Relaxed structures: Mo3Lu on amorphous ZrO2

The learned potential PET-MAD made the oxide and the electrode by melting and quenching. DFT then relaxed the atoms toward forces of 0.1 eV/Å.

A periodic stack of oxide and electrode (Lu16Mo47O84Zr42), relaxed in r2SCAN:
189
Lattice="10.5 0 0 0 10.5 0 0 0 25.6399" pbc="T T T"
O 6.822 5.346 0.119
Zr 3.492 2.263 0.24
Zr 4.428 9.314 0.204
O 3.473 7.418 0.402
Zr 1.295 6.17 0.498
Zr 9.492 9.453 0.746
Zr 10.311 2.441 0.901
O 0.681 4.344 1.228
O 8.213 7.768 1.181
O 3.616 0.363 1.275
Zr 7.019 1.285 1.295
O 0.471 7.922 1.285
O 0.453 0.412 1.354
O 5.355 2.72 1.351
O 8.216 2.953 1.565
O 5.454 8.607 1.79
O 5.079 5.702 1.95
O 7.983 10.097 1.932
Zr 6.949 4.637 2.049
O 2.689 2.582 2.158
O 2.234 6.108 2.368
O 2.728 8.841 2.607
Zr 2.059 0.265 2.718
Zr 4.024 7.278 2.923
Zr 7.177 8.26 2.939
O 0.123 2.573 3.071
O 6.069 0.997 3.172
Zr 1.451 4.215 3.235
O 7.673 6.117 3.15
Zr 4.51 2.486 3.371
Zr 1.006 7.713 3.428
O 9.279 8.107 3.629
O 6.185 3.779 3.684
O 0.204 5.798 3.829
O 0.735 9.75 3.88
O 3.382 4.175 4.106
O 3.2 1.021 4.248
O 5.535 7.625 4.174
O 8.66 0.79 4.252
O 2.7 7.255 4.673
Zr 9.009 6.394 4.871
O 7.399 9.201 4.883
Zr 9.77 2.335 5.008
Zr 6.739 0.759 5.106
Zr 9.547 9.593 5.142
O 8.942 4.323 5.183
O 1.094 3.666 5.341
O 5.217 2.184 5.406
Zr 6.771 4.095 5.62
O 0.269 7.833 5.688
O 7.082 6.139 5.855
O 0.017 0.747 6.025
O 7.802 2.308 6.036
Zr 3.029 4.417 6.094
O 5.279 10.053 6.114
Zr 6.103 8.028 6.299
Zr 3.62 0.836 6.361
O 4.987 4.642 6.498
Zr 2.236 7.766 6.673
Lu 10.348 4.627 7.012
O 4.26 7.447 6.959
O 2.274 9.827 7.006
O 3.168 2.712 7.118
O 1.831 5.721 7.142
Mo 9.593 7.55 7.611
Mo 7.62 6.05 7.97
Lu 0.155 0.328 8.079
Mo 8.296 2.91 8.198
Lu 5.277 3.292 8.168
Mo 5.421 10.496 8.297
Mo 8.081 8.868 8.97
Mo 3.066 9.74 9.012
Mo 4.475 7.21 9.131
Mo 2.495 2.39 9.176
Mo 7.258 0.932 9.441
Lu 1.559 5.645 9.407
Mo 10.473 3.084 9.553
Mo 9.192 5.989 10.004
Mo 0.044 8.476 10
Mo 4.184 5.058 10.341
Mo 6.675 6.516 10.296
Mo 4.662 1.882 10.391
Mo 7.555 3.611 10.511
Mo 1.901 0.428 10.703
Mo 2.643 7.817 10.966
Lu 5.4 9.557 10.964
Lu 9.468 1.041 11.244
Mo 2.262 3.043 11.626
Mo 10.296 3.974 11.812
Mo 0.064 6.608 12.14
Lu 8.107 8.627 12.059
Mo 6.753 1.468 12.282
Mo 2.636 5.417 12.434
Mo 0.449 9.221 12.524
Lu 5.371 4.046 12.6
Lu 5.137 7.143 12.728
Mo 4.084 1.329 12.799
Mo 8.037 5.633 12.793
Mo 2.984 9.524 12.973
Mo 1.148 1.348 13.482
Mo 8.207 3.066 13.463
Mo 1.844 7.183 13.951
Mo 5.674 10.037 14.002
Mo 2.85 3.236 14.391
Mo 9.394 7.564 14.557
Lu 8.603 0.304 14.675
Lu 10.434 4.525 14.695
Mo 6.84 5.175 14.959
Mo 4.132 5.801 15.013
Mo 1.128 9.555 15.05
Mo 5.383 2.582 15.097
Mo 6.859 7.929 15.117
Mo 3.392 0.793 15.307
Mo 4.017 8.517 15.3
Mo 0.744 1.675 16.087
Mo 2.351 4.653 16.375
Mo 1.215 7.076 16.602
Mo 9.764 8.957 16.555
Lu 7.928 2.879 16.841
Lu 8.744 6.237 17.242
Mo 2.719 2.175 17.388
Mo 2.223 9.751 17.351
Mo 3.662 7.648 17.464
Lu 5.694 10.111 17.544
Lu 5.258 4.755 17.606
O 8.975 4.215 18.366
Zr 0.645 4.392 18.476
O 5.426 6.634 18.674
O 6.468 3.239 18.825
Lu 10.054 0.67 18.914
O 1.28 10.007 19.228
O 8.804 6.958 19.293
O 6.84 9.106 19.256
Zr 0.377 7.803 19.367
O 2.808 1.808 19.53
O 4.124 4.504 19.516
O 5.179 0.554 19.656
O 1.277 5.86 19.743
O 8.128 1.354 19.765
O 0.043 2.685 19.897
Zr 3.452 6.389 19.919
Zr 3.179 10.05 19.921
Zr 6.897 7.148 20
Zr 4.694 2.659 20.056
Zr 8.136 3.413 20.072
O 9.637 9.421 20.503
Zr 6.983 10.466 20.719
O 2.204 8.21 20.765
O 6.988 5.055 20.863
O 4.978 7.431 21.03
Zr 1.554 2.354 21.25
O 6.109 2.418 21.625
O 3.419 3.173 21.665
O 2.59 0.567 21.832
O 7.366 8.247 21.83
O 3.011 5.988 21.939
O 8.773 3.496 22.141
O 10.328 7.056 22.241
O 5.479 10.159 22.261
Zr 9.336 8.892 22.408
O 8.158 0.283 22.513
O 1.148 3.956 22.514
O 0.324 1.393 22.699
Zr 1.865 7.539 22.654
Zr 6.715 4.324 22.789
Zr 5.355 8.194 22.786
Zr 3.074 4.458 23.25
O 8.067 5.707 23.346
Zr 10.085 5.038 23.404
O 0.758 9.218 23.445
O 5.097 5.429 23.465
O 3.488 8.52 23.539
Zr 5.557 1.289 23.557
Zr 8.975 1.882 23.551
Zr 1.859 0.363 23.663
O 7.068 2.636 24.04
O 4.364 2.849 24.028
O 1.596 5.977 24.061
O 3.769 0.47 24.465
O 8.852 8.763 24.511
O 9.853 3.413 24.657
O 5.913 7.748 24.735
O 1.624 1.919 25.139
Zr 7.995 6.943 25.06
O 9.864 6.092 25.18
O 6.085 0.312 25.366
O 8.991 0.996 25.479
O 3.257 4.598 25.455
Zr 4.806 5.938 25.583

A periodic stack of oxide and electrode (Lu16Mo47O84Zr42), relaxed in r2SCAN:
189
Lattice="10.5 0 0 0 10.5 0 0 0 26.075" pbc="T T T"
O 2.931 8.984 0.035
Zr 6.706 5.965 0.138
Zr 2.227 3.507 0.439
Zr 9.513 3.528 0.419
O 3.041 1.593 0.543
Zr 7.237 1.218 0.686
O 8.648 5.401 1.112
O 0.701 4.646 1.187
Zr 9.186 9.088 1.275
O 0.138 2.2 1.425
O 0.187 7.421 1.367
O 3.014 6.781 1.479
O 7.937 3.01 1.642
O 5.886 5.357 1.929
Zr 2.157 8.728 1.91
O 0.431 9.847 2.132
O 8.475 0.395 2.232
O 5.93 1.427 2.235
O 3.424 3.606 2.196
Zr 3.917 1.541 2.531
O 8.094 8.019 2.512
O 3.705 9.96 2.477
Zr 0.123 5.867 2.72
Zr 7.441 4.484 3.032
Zr 3.859 5.502 2.968
Zr 10.484 1.118 3.106
O 1.973 1.411 3.413
O 1.895 5.665 3.706
O 9.337 4.741 3.752
O 6.156 9.728 3.793
O 2.352 8.4 3.882
O 4.666 7.111 3.99
Zr 7.24 1.039 4.055
O 6.565 3.111 4.117
O 9.084 1.982 4.328
O 10.236 7.163 4.343
Zr 7.418 8.269 4.399
Zr 4.315 9.139 4.437
O 4.344 1.275 4.51
O 7.198 6.069 4.62
O 4.319 4.544 4.855
O 8.457 9.915 4.883
O 0.427 0.381 5.306
Zr 1.593 7.168 5.283
Zr 2.347 1.139 5.458
O 1.215 2.996 5.55
Zr 9.096 5.825 5.678
Zr 5.314 2.871 5.833
Zr 5.316 6.148 5.962
O 5.697 8.278 5.964
O 3.197 9.792 6.001
O 6.697 1.379 6.079
Zr 9.956 2.415 6.282
O 8.512 7.784 6.255
O 8.728 3.973 6.391
O 0.609 5.602 6.38
O 3.162 6.409 6.37
Zr 9.766 9.493 6.533
O 3.459 2.421 6.619
Zr 2.413 4.342 6.67
O 6.283 4.401 6.827
O 0.95 8.331 6.801
O 9.191 0.793 7.339
Mo 5.628 8.277 8.092
Lu 2.534 9.279 8.054
Lu 7.209 1.106 8.194
Mo 7.933 4.71 8.186
Mo 7.979 7.274 8.224
Lu 0.461 6.326 8.499
Mo 3.781 6.423 8.528
Mo 3.162 1.837 8.597
Mo 5.149 4.383 8.571
Mo 0.424 1.24 8.78
Mo 2.049 3.798 9.404
Mo 9.876 3.312 9.733
Mo 9.589 9.031 9.722
Mo 5.126 10.205 9.893
Mo 6.152 5.971 10.24
Mo 7.114 8.509 10.413
Mo 4.953 2.527 10.501
Mo 7.374 3.471 10.537
Mo 2.682 0.234 10.688
Mo 8.989 6.156 10.713
Mo 4.223 8.126 10.75
Mo 3.46 5.472 10.922
Mo 10.483 0.594 11.107
Mo 7.878 0.693 11.054
Lu 1.369 8.053 11.289
Mo 0.701 5.025 11.462
Mo 9.069 8.417 12.204
Mo 4.594 0.868 12.444
Lu 2.386 2.783 12.351
Mo 5.133 4.129 12.52
Mo 7.706 5.106 12.696
Mo 5.632 6.804 12.735
Mo 6.309 9.387 12.685
Lu 9.58 2.912 12.937
Mo 6.727 2.061 12.996
Mo 2.767 6.286 13.237
Mo 0.856 0.366 13.528
Mo 10.377 6.122 13.541
Mo 8.646 0.002 13.592
Lu 3.329 9.275 13.73
Mo 0.404 8.566 14.244
Lu 8.01 7.422 14.65
Mo 1.181 4.248 14.656
Mo 3.775 4.655 14.794
Mo 6.688 4.614 14.977
Mo 4.988 7.344 15.167
Mo 6.335 9.882 15.21
Mo 7.671 2.012 15.313
Mo 1.964 1.749 15.394
Mo 9.19 4.654 15.534
Lu 4.842 2.151 15.573
Mo 2.631 7.01 15.752
Mo 10.114 2.015 15.907
Mo 9.278 10.007 16.241
Mo 1.182 9.923 16.385
Lu 3.961 9.643 16.985
Lu 0.181 7.087 17.133
Mo 7.052 0.504 17.194
Lu 7.309 7.936 17.509
Lu 1.586 4.024 17.596
Lu 4.728 5.28 17.572
Lu 7.839 3.6 17.828
Lu 0.087 1.316 18.8
O 6.148 4.441 18.942
O 3.833 9.395 19.029
O 0.908 7.87 19.104
O 3.245 4.617 19.162
O 1.024 3.124 19.6
O 7.594 8.253 19.607
Zr 2.24 6.472 19.65
Zr 5.711 9.334 19.84
O 8.428 3.438 19.897
Zr 9.74 8.681 19.982
O 9.376 0.246 20.146
Zr 10.078 4.646 20.261
Zr 2.417 9.838 20.441
O 9.33 6.525 20.559
Zr 6.379 3.646 20.748
O 6.671 0.263 20.817
O 4.782 2.201 20.825
Zr 2.999 3.301 20.826
O 5.585 7.526 20.875
O 2.958 7.779 21.038
O 1.437 5.336 21.25
O 2.131 1.388 21.374
O 0.78 9.197 21.443
Zr 7.505 7.137 21.541
O 4.278 9.941 21.456
O 4.708 4.454 21.748
O 8.706 8.822 21.943
Zr 8.437 0.341 21.956
O 7.421 5.055 22.021
O 7.192 2.353 22.337
O 10.069 3.645 22.438
Zr 5.391 0.836 22.463
Zr 4.32 7.918 22.546
O 2.469 3.639 22.875
O 10.089 0.612 23.115
Zr 1.159 1.843 23.201
O 6.495 7.711 23.238
Zr 0.858 5.078 23.279
O 10.429 6.971 23.424
O 7.032 10.491 23.438
Zr 8.132 3.759 23.53
Zr 0.691 8.987 23.492
O 4.095 6.196 23.661
O 2.474 8.095 23.736
Zr 4.515 4.165 23.772
O 4.71 9.563 23.849
O 4.501 2.004 23.902
O 2.006 0.259 24.039
O 6.447 4.612 24.655
O 9.456 4.881 24.694
Zr 6.598 9.023 24.843
O 0.937 3.072 24.906
O 1.49 5.906 25.122
O 8.241 2.462 25.194
Zr 3.676 0.193 25.279
O 10.35 8.777 25.337
Zr 3.236 6.948 25.426
Zr 10.038 6.75 25.509
O 3.678 4.556 25.607
O 8.023 7.465 25.678
O 5.367 7.391 25.807
O 5.622 0.168 25.948
O 8.063 10.037 25.948

A periodic stack of oxide and electrode (Lu16Mo47O84Zr42), relaxed in r2SCAN:
189
Lattice="10.5 0 0 0 10.5 0 0 0 25.1871" pbc="T T T"
Zr 7.48 2.022 0.046
Zr 3.819 3.958 0.125
O 5.688 5.035 0.258
O 1.556 8.558 0.276
Zr 6.996 9.448 0.279
O 9.214 3.313 0.379
O 7.057 7.323 0.427
O 0.836 0.968 0.662
O 8.593 0.553 0.888
O 5.929 0.565 1.117
O 3.211 5.825 1.07
O 0.28 6.367 1.26
Zr 5.156 6.679 1.314
O 3.304 0.079 1.533
O 1.491 3.502 1.46
O 8.277 5.487 1.454
O 5.172 8.651 1.579
O 6.972 2.937 1.782
Zr 8.849 7.425 1.778
O 4.084 3.009 1.973
Zr 2.247 1.748 2.338
O 10.309 8.802 2.331
Zr 1.899 9.02 2.285
O 7.767 9.161 2.266
Zr 8.723 3.774 2.423
Zr 1.588 5.346 2.479
Zr 9.354 0.047 2.72
Zr 5.207 10.102 3.026
O 5.578 6.192 3.11
O 1.148 0.182 3.188
O 9.613 2.102 3.175
O 1.877 7.271 3.302
Zr 5.638 2.742 3.379
O 10.256 4.852 3.441
O 8.387 6.993 3.805
O 6.535 1.028 3.94
O 3.954 1.273 3.873
O 3.568 9.206 3.909
O 7.328 4.054 4.023
O 1.602 2.626 4.113
O 2.758 5.031 4.114
O 6.263 9.047 4.537
Zr 6.347 7.086 4.691
O 9.275 0.164 4.836
Zr 9.361 5.695 5.032
Zr 10.367 2.1 5.138
O 5.093 3.531 5.225
Zr 2.655 6.809 5.276
Zr 2.942 3.468 5.45
Zr 3.178 10.436 5.58
O 4.648 6.627 5.719
O 9.159 3.738 5.795
O 0.484 6.434 5.832
O 1.15 0.579 5.962
O 2.034 8.689 6.026
Zr 7.077 10.404 6.016
Zr 7.015 3.89 6.113
O 7.513 6.031 6.152
Zr 0.004 9.345 6.167
O 1.152 3.236 6.549
O 8.505 8.909 6.601
O 3.387 1.808 6.668
O 7.051 1.952 6.718
Lu 0.87 5.106 7.631
O 5.82 4.228 7.794
Lu 4.294 5.848 7.778
Lu 1.407 1.527 7.946
Lu 7.55 7.525 7.947
Mo 4.885 9.304 7.921
Lu 5.081 2.036 7.956
Mo 2.537 8.365 8.097
Mo 8.593 1.868 8.319
Mo 9.098 10.107 8.438
Mo 0.368 8.185 9.175
Mo 6.438 10.366 9.36
Lu 6.874 4.475 9.756
Mo 1.943 6.276 9.941
Mo 9.831 3.593 9.98
Mo 9.272 6.226 10.126
Mo 1.699 2.774 10.519
Lu 5.022 7.615 10.454
Lu 3.593 0.41 10.563
Mo 0.173 0.453 10.57
Mo 8.439 8.781 10.603
Mo 3.803 4.32 10.696
Mo 8.14 1.432 10.814
Mo 1.577 8.952 11.306
Mo 5.838 2.301 11.54
Mo 0.834 4.68 11.789
Mo 10.458 7.167 12.122
Lu 6.231 9.912 12.216
Mo 5.445 5.133 12.497
Mo 7.531 7.313 12.542
Mo 10.138 2.162 12.586
Lu 2.874 6.547 12.555
Lu 8.381 4.55 12.681
Mo 9.445 9.832 12.695
Mo 3.315 3.182 12.809
Mo 1.674 0.827 13.121
Mo 3.51 9.348 13.304
Mo 7.578 1.665 13.561
Mo 4.659 1.05 13.945
Mo 5.205 7.588 14.001
Mo 1.175 8.774 14.15
Mo 0.703 3.608 14.319
Mo 5.691 3.443 14.477
Mo 0.58 6.144 14.594
Mo 9.195 7.732 14.659
Mo 3.388 5.078 14.81
Mo 7.293 9.399 14.787
Mo 6.849 5.938 14.943
Mo 2.836 2.319 15.28
Mo 8.681 3.645 15.387
Lu 10.053 0.726 15.481
Mo 3.158 7.572 15.461
Mo 4.958 9.736 15.856
Mo 7.107 1.297 16.022
Mo 2.493 10.385 16.043
Mo 8.652 5.995 16.551
Mo 4.791 1.684 16.842
Mo 4.286 4.428 16.899
Mo 8.173 9.102 16.933
Mo 6.804 3.91 17.035
Lu 0.612 8.185 17.104
Lu 0.839 4.039 17.376
Lu 5.773 7.101 17.568
O 1.091 6.271 18.137
O 1.876 9.95 18.174
O 2.857 4.149 18.542
O 0.199 2.334 18.59
Zr 3.937 9.872 18.746
O 4.108 7.842 18.778
Zr 0.032 0.218 18.919
O 4.638 1.481 18.938
O 6.849 3.193 19.019
Lu 6.935 1.032 19.095
Zr 2.982 6.196 19.053
O 10.074 8.627 19.179
O 9.688 4.72 19.423
Zr 4.708 3.507 19.502
Zr 7.686 4.979 19.594
Zr 7.89 8.551 19.786
Zr 0.047 6.616 19.898
O 6.535 6.81 19.949
O 5.947 9.701 19.872
O 8.702 0.163 20.135
O 1.826 7.601 20.422
Zr 0.207 3.132 20.515
O 0.982 1.071 20.631
O 1.214 5.034 20.814
O 3.888 5.497 20.754
O 3.41 10.087 20.944
O 8.93 6.975 21.023
O 6.134 4.326 21.107
O 9.037 2.715 21.31
O 3.68 2.888 21.291
O 6.56 1.36 21.389
Zr 5.605 6.339 21.676
Zr 2.519 1.227 21.954
O 4.53 8.03 22.01
O 7.277 8.884 21.961
Zr 5.505 9.913 21.955
Zr 8.569 0.898 22.146
Zr 2.461 8.379 22.108
Zr 2.59 4.632 22.3
O 1.307 2.925 22.437
Zr 5.624 2.835 22.621
O 9.613 9.724 22.581
O 4.454 1.02 22.851
Zr 8.859 7.786 22.924
O 7.07 6.394 23.077
O 2.627 6.594 23.102
O 0.53 7.942 23.105
O 1.998 10.191 23.237
O 4.403 4.439 23.282
O 7.362 3.462 23.629
O 9.981 1.403 23.691
O 7.276 0.519 23.792
O 9.521 6.073 24.037
O 5.248 9.482 24.196
O 1.725 4.598 24.299
Zr 0.204 9.974 24.384
Zr 1.049 6.619 24.583
O 2.807 2.19 24.667
O 5.351 2.429 24.715
Zr 0.657 2.714 24.738
Zr 7.685 5.242 24.663
O 9.046 8.685 24.929
Zr 4.306 0.621 24.961

A periodic stack of oxide and electrode (Lu16Mo47O84Zr42), relaxed in r2SCAN:
189
Lattice="10.5 0 0 0 10.5 0 0 0 25.6901" pbc="T T T"
Zr 7.178 8.757 0.043
O 8.602 3.092 0.186
O 6.045 3.933 0.202
Zr 7.783 5.349 0.16
O 8.048 0.13 0.319
Zr 6.68 1.816 0.305
Zr 3.905 10.028 0.505
Zr 4.367 5.304 0.556
O 10.426 1.423 1.054
O 2.805 6.338 1.146
O 8.27 7.317 1.187
O 2.599 0.946 1.308
O 0.484 3.947 1.343
O 10.42 9.216 1.423
O 3.349 3.878 1.625
O 5.117 1.134 1.672
O 0.285 6.651 1.68
O 5.722 9.032 1.685
O 8.038 4.663 2.111
O 5.42 6.214 2.095
Zr 9.259 2.812 2.246
O 7.458 1.822 2.319
O 3.121 9.101 2.253
Zr 1.653 5.247 2.384
Zr 1.089 0.121 2.469
Zr 3.696 2.217 2.792
Zr 9.442 7.772 2.85
Zr 6.469 0.084 3.14
Zr 4.49 7.828 3.075
O 8.231 9.469 3.292
Zr 6.64 5.196 3.469
O 10.133 1.271 3.553
O 5.147 3.714 3.731
O 2.179 1.34 3.847
O 2.878 6.656 3.845
O 10.077 3.841 3.855
O 2.321 3.969 4.068
O 0.124 6.421 4.141
O 8.004 6.679 4.137
O 0.357 9.138 4.063
O 4.979 1.165 4.278
O 5.582 9.023 4.402
O 5.385 6.341 4.757
O 7.489 0.926 4.9
Zr 0.799 2.602 4.927
O 7.574 4.031 4.921
Zr 9.198 10.37 4.999
Zr 1.462 7.655 5.149
Zr 3.731 5.022 5.166
Zr 6.186 2.569 5.298
Zr 9.344 5.275 5.348
Zr 6.876 7.597 5.929
O 2.786 9.117 5.874
O 0.029 1.025 6.134
O 8.666 8.762 6.059
O 4.943 3.893 6.321
Zr 4.801 10.094 6.333
O 10.487 3.931 6.377
O 2.493 6.09 6.408
O 8.082 6.157 6.818
O 5.678 1.397 6.941
O 5.118 8.015 6.895
Lu 1.659 0.069 7.18
Lu 1.246 4.829 7.823
Lu 3.16 7.703 7.793
Lu 4.151 2.701 7.891
Lu 9.545 7.838 7.927
Mo 6.061 8.583 8.706
Mo 6.478 0.634 8.821
Mo 7.387 5.97 8.875
Lu 9.559 1.91 9.085
Mo 3.701 10.436 9.302
Mo 5.114 5.575 9.618
Mo 2.125 1.769 9.936
Mo 6.885 3.29 9.908
Mo 1.224 9.194 9.958
Mo 1.681 6.656 10.209
Mo 8.406 9.721 10.225
Mo 3.06 4.264 10.313
Mo 9.448 5.609 10.375
Mo 4.014 7.901 10.49
Mo 4.879 2.35 10.875
Mo 0.746 3.619 10.928
Mo 7.094 7.406 11.047
Mo 5.677 9.983 11.062
Mo 9.841 8.088 11.473
Mo 7.566 1.336 11.57
Mo 6.784 4.891 11.94
Mo 3.038 10.418 11.871
Lu 0.137 0.782 12.09
Mo 8.863 3.598 12.059
Lu 4.169 5.647 12.393
Mo 1.945 8.296 12.496
Lu 1.056 5.774 12.883
Mo 4.64 8.469 13.013
Mo 7.575 9.29 13.034
Lu 2.919 2.729 13.157
Mo 8.85 6.426 13.318
Mo 5.271 0.578 13.409
Mo 6.199 2.866 13.514
Mo 6.441 6.855 13.949
Mo 9.998 9.295 14.06
Mo 0.106 3.582 14.154
Mo 8.894 1.797 14.353
Mo 8.091 4.59 14.858
Mo 3.556 6.823 14.869
Lu 2.61 9.92 14.942
Mo 7.328 0.231 15.144
Mo 5.164 4.492 15.092
Mo 1.089 1.712 15.251
Mo 0.989 7.597 15.276
Mo 5.495 8.966 15.504
Mo 8.489 7.905 15.6
Mo 4.311 1.739 15.652
Mo 2.156 4.599 15.689
Mo 9.969 5.87 16.118
Lu 6.872 2.611 16.815
Lu 10.273 10.133 17.01
Lu 6.257 6.364 17.104
Lu 10.171 3.207 17.227
Mo 3.848 4.428 17.277
Mo 7.287 9.296 17.33
Mo 4.999 0.15 17.438
Mo 2.719 2.122 17.406
Lu 3.214 8.041 17.625
O 4.348 6.33 18.313
O 7.551 2.583 18.877
Zr 8.586 7.521 18.942
O 7.13 6.132 19.119
O 0.569 10.163 19.056
O 0.427 3.164 19.246
O 2.8 1.4 19.448
O 5.477 0.628 19.503
O 0.19 6.973 19.543
Zr 7.512 0.45 19.621
O 2.917 8.195 19.815
Zr 7.13 4.242 19.938
O 5.056 4.32 19.895
Zr 0.464 5.044 20.054
Zr 0.79 1.404 20.203
Zr 3.84 10.149 20.314
Zr 4.168 6.338 20.361
Zr 3.629 2.994 20.504
O 2.564 5.048 20.546
Zr 0.736 8.7 20.474
O 9.059 8.995 20.489
O 9.299 1.349 20.702
O 9.001 4.738 20.742
O 1.993 10.163 21.446
O 1.775 2.528 21.62
O 5.642 6.264 21.7
O 7.153 0.139 21.771
O 4.281 1.371 21.803
O 6.868 3.291 21.75
O 0.536 5.453 22.108
O 4.621 9.19 22.057
O 3.271 7.088 22.294
O 3.842 3.839 22.421
O 8.289 7.059 22.398
O 0.32 8.542 22.44
Zr 8.396 1.905 22.452
Zr 8.651 8.992 22.529
Zr 9.052 5.32 22.781
Zr 2.362 5.356 22.983
Zr 5.466 0.217 23.173
O 9.592 3.27 23.284
Zr 2.374 8.818 23.338
O 9.226 0.333 23.442
Zr 5.28 7.311 23.407
Zr 2.715 2.046 23.462
Zr 5.651 3.744 23.5
O 6.723 8.887 23.653
O 6.86 1.898 23.88
O 7.343 4.864 23.859
O 3.309 0.122 24.043
O 4.381 5.464 24.199
O 1.643 6.84 24.232
O 1.902 3.871 24.34
O 0.92 1.476 24.389
O 4.489 2.356 24.459
O 3.991 8.345 24.724
O 9.146 8.555 24.723
O 9.651 5.627 24.877
O 1.248 9.259 25.001
Zr 0.132 3.185 25.142
O 5.681 0.003 25.235
O 6.326 6.83 25.256
Zr 10.075 10.494 25.276
Zr 0.233 7.429 25.52

A periodic stack of oxide and electrode (Lu16Mo47O84Zr42), relaxed in r2SCAN:
189
Lattice="10.5 0 0 0 10.5 0 0 0 25.3564" pbc="T T T"
Zr 2.178 2.422 0.039
Zr 2.377 7.886 0.113
Zr 9.976 5.526 0.328
O 0.737 8.99 0.313
Zr 10.002 10.487 0.305
Zr 7.674 3.147 0.562
O 3.443 4.017 0.611
O 6.231 10.113 0.838
O 3.638 1.218 0.914
O 1.264 6.335 0.883
O 3.856 6.522 1.202
O 1.002 3.793 1.252
O 1.006 1.202 1.368
O 6.427 7.35 1.442
O 8.934 1.527 1.479
O 3.333 9.056 1.481
O 6.114 4.473 1.595
O 8.761 9.435 1.711
O 8.899 4.309 1.835
O 6.478 1.988 1.874
O 9.314 6.783 1.886
Zr 2.477 5.088 2.096
Zr 7.289 0.17 2.508
Zr 2.62 0.301 2.493
Zr 7.516 5.884 2.53
Zr 10.326 2.623 2.6
Zr 4.517 7.849 2.765
Zr 5.655 3.128 3.329
Zr 9.714 8.302 3.281
O 3.828 4.133 3.389
O 0.851 9.458 3.384
O 5.921 9.294 3.452
O 4.041 1.552 3.576
O 1.169 4.307 3.714
O 5.775 6.454 3.74
O 3.002 6.737 3.729
O 1.414 1.654 3.776
O 7.385 4.198 3.901
O 3.326 9.602 4.002
O 8.277 6.904 4.17
O 6.482 1.272 4.336
O 9.287 1.923 4.269
O 8.388 9.568 4.322
Zr 2.768 2.883 4.753
O 0.43 7.179 4.758
Zr 6.808 8.03 4.982
Zr 2.041 8.425 5.126
Zr 4.859 10.498 5.127
O 4.642 8.037 5.342
Zr 4.372 5.917 5.373
O 5.355 3.935 5.459
Zr 0.881 5.298 5.503
Zr 0.226 1.161 5.566
Zr 7.545 4.595 5.834
Zr 7.814 0.831 5.908
O 2.847 4.594 5.951
O 3.568 1.523 6.098
O 0.962 2.994 6.07
O 9.448 5.165 6.23
O 6.579 9.66 6.166
O 6.558 6.346 6.331
O 1.117 10.005 6.33
O 7.411 2.807 6.747
Lu 5.111 2.67 7.24
O 9.602 1.229 7.334
Mo 3.326 7.602 7.615
Lu 2.957 0.069 7.753
Mo 2.748 5.221 8.06
Lu 9.95 6.156 8.127
Mo 5.874 10.15 8.114
Mo 0.632 3.218 8.207
Lu 6.186 6.875 8.441
Lu 10.379 9.858 8.451
Lu 8.072 2.131 8.748
Mo 2.351 2.466 9.588
Mo 1.842 7.788 9.565
Mo 5.013 1.255 9.749
Mo 4.403 3.849 9.991
Mo 1.018 5.007 10.138
Mo 4.633 8.818 10.108
Mo 6.77 4.721 10.327
Mo 3.807 6.26 10.427
Lu 7.606 9.676 10.45
Mo 9.081 4.252 10.494
Mo 9.095 6.894 10.64
Mo 2.145 10.297 10.646
Lu 0.083 1.937 11.528
Mo 6.158 7.169 11.521
Mo 0.05 9.347 11.631
Mo 0.972 7.029 11.871
Mo 4.558 0.081 11.977
Lu 6.702 2.304 12.009
Mo 2.445 4.47 12.124
Mo 3.455 2.204 12.24
Mo 7.543 5.151 12.774
Mo 4.948 4.931 12.884
Mo 8.561 7.793 12.856
Mo 10.247 5.15 12.98
Mo 6.233 9.2 13.122
Lu 3.522 7.763 13.165
Mo 8.84 10.39 13.54
Lu 1.878 0.133 13.637
Lu 8.969 2.883 14.365
Mo 2.112 5.479 14.485
Mo 6.193 6.935 14.456
Mo 1.294 2.895 14.592
Mo 3.69 3.129 14.665
Lu 0.304 8.037 14.828
Lu 5.665 0.9 14.867
Mo 8.491 6.032 15.054
Lu 6.417 4.036 15.564
Mo 7.787 8.991 15.614
Mo 10.091 0.404 15.661
Mo 4.796 8.652 15.827
Mo 4.242 5.808 15.908
Mo 0.099 5.029 15.963
Lu 2.713 0.657 16.687
Mo 2.749 7.368 16.654
Mo 7.869 1.424 17.071
Mo 2.256 4.053 17.095
Mo 10.283 2.376 17.261
Mo 4.431 3.378 17.345
Mo 9.383 7.035 17.309
Mo 7.02 7.056 17.339
Mo 8.638 4.233 17.437
Mo 6.168 9.922 17.523
Mo 8.951 9.755 17.675
O 6.486 1.323 18.731
O 2.704 7.451 18.712
O 2.736 0.397 18.784
O 0.054 6.986 18.903
O 1.824 4.343 19.185
O 4.798 4.481 19.201
O 10.45 2.03 19.302
O 6.423 6.823 19.417
Zr 1.964 2.167 19.498
O 5.412 9.576 19.488
O 8.611 4.016 19.617
Zr 3.421 9.086 19.628
Zr 6.666 4.848 19.736
Zr 8.366 1.877 19.845
Zr 10.395 5.096 19.755
Zr 3.302 5.762 19.769
Zr 7.211 8.59 19.933
O 9.2 9.338 19.913
O 3.857 2.279 20.42
Zr 5.419 0.974 20.562
Zr 0.166 8.101 20.599
O 1.692 9.395 20.724
O 6.674 2.83 20.779
O 7.249 0.118 21.01
O 1.479 6.481 20.978
O 4.089 7.409 20.975
O 9.337 6.454 21.106
O 0.436 4.111 21.51
O 1.688 1.697 21.644
O 3.221 4.662 21.572
O 3.977 10.026 21.569
O 6.598 5.342 21.817
O 9.245 1.432 21.869
O 7.623 8.185 22.14
Zr 3.442 2.781 22.359
Zr 8.642 10.008 22.427
O 10.484 9.194 22.49
O 5.28 1.704 22.562
O 8.544 3.977 22.587
Zr 1.781 10.406 22.586
Zr 1.697 5.474 22.707
Zr 6.59 3.414 22.808
Zr 8.275 6.118 22.787
Zr 4.382 8.158 22.815
Zr 10.226 2.878 22.956
O 4.718 3.967 23.646
O 1.782 3.555 23.671
O 10.422 5.777 23.694
O 3.037 6.602 23.835
O 2.822 9.078 23.794
O 5.634 9.578 23.793
O 3.176 1.291 23.857
O 0.474 1.038 24.073
O 5.604 7.078 24.174
O 8.434 9.929 24.414
O 6.824 1.97 24.474
O 6.994 4.665 24.589
Zr 5.16 0.78 24.691
O 8.423 6.943 24.719
O 9.518 3.452 24.883
Zr 6.983 8.396 25.121
Zr 5.047 5.277 25.176
